Relaxed point defects in GeGa5Ti2 (P4/nmm)

Each is one defect in a periodic cell, named by the atoms that it adds and removes. Nearby atoms may have rearranged, and its site needn't be the most stable one. Unless it was free, the lattice is the bulk crystal's, which may come from another functional.

One interstitial H atom (Ga40Ge8HTi16), relaxed in r2SCAN with the lattice free:
65
Lattice="7.5765 0 0 7.5765 7.5765 0 -18.9413 -18.9413 17.3322" pbc="T T T"
Ge 3.791 0.015 0.007
Ge 7.579 0.016 0.007
Ge 5.685 1.91 0.007
Ge 9.473 1.91 0.007
Ge 7.579 3.804 0.007
Ge 11.367 3.804 0.007
Ge 9.473 5.698 0.007
Ge 13.261 5.698 0.007
Ti 0.002 -1.878 2.067
Ti 3.791 -1.878 2.074
Ti 3.791 1.91 2.067
Ti 7.579 1.91 2.065
Ga 1.896 0.016 2.403
Ga 5.685 0.016 2.403
Ga 5.685 3.804 2.403
Ga 9.473 3.804 2.403
Ga 0.002 -3.778 4.364
Ga 3.791 -3.772 4.366
Ga 1.897 -1.878 4.366
Ga 5.684 -1.878 4.366
Ga 3.791 0.015 4.366
Ga 7.579 0.021 4.364
Ga 5.69 1.91 4.364
Ga 9.467 1.91 4.364
Ga -3.786 -5.667 6.467
Ga 0.002 -5.667 6.522
Ti -1.888 -3.777 6.5
Ti 1.892 -3.777 6.5
Ga 0.002 -1.878 6.467
Ga 3.791 -1.878 6.526
Ti 1.892 0.02 6.5
Ti 5.689 0.02 6.5
Ga -7.574 -7.66 8.644
Ga -5.58 -5.667 8.644
Ga -1.991 -5.667 8.644
Ga 0.002 -3.673 8.644
Ga -5.65 -9.455 8.676
Ga -1.922 -9.455 8.676
Ga -3.786 -7.591 8.676
Ga 3.791 -3.743 8.676
H 0.002 -5.667 9.088
Ga -9.47 -11.347 10.796
Ga -5.678 -11.347 10.796
Ga -5.678 -7.563 10.796
Ga -1.894 -7.563 10.796
Ti -7.574 -9.455 10.854
Ti -3.786 -9.455 10.863
Ti -3.786 -5.667 10.854
Ti 0.002 -5.667 10.874
Ga -9.475 -13.243 12.977
Ga -5.674 -13.243 12.977
Ga -7.574 -11.343 12.977
Ga -3.786 -11.348 12.977
Ga -5.679 -9.455 12.977
Ga -1.893 -9.455 12.977
Ga -3.786 -7.562 12.977
Ga 0.002 -7.567 12.977
Ga -11.362 -13.243 14.936
Ga -7.574 -13.243 14.926
Ga -7.574 -9.455 14.936
Ga -3.786 -9.455 14.933
Ti -13.258 -15.136 15.284
Ti -9.467 -15.136 15.284
Ti -9.467 -11.35 15.284
Ti -5.681 -11.35 15.284
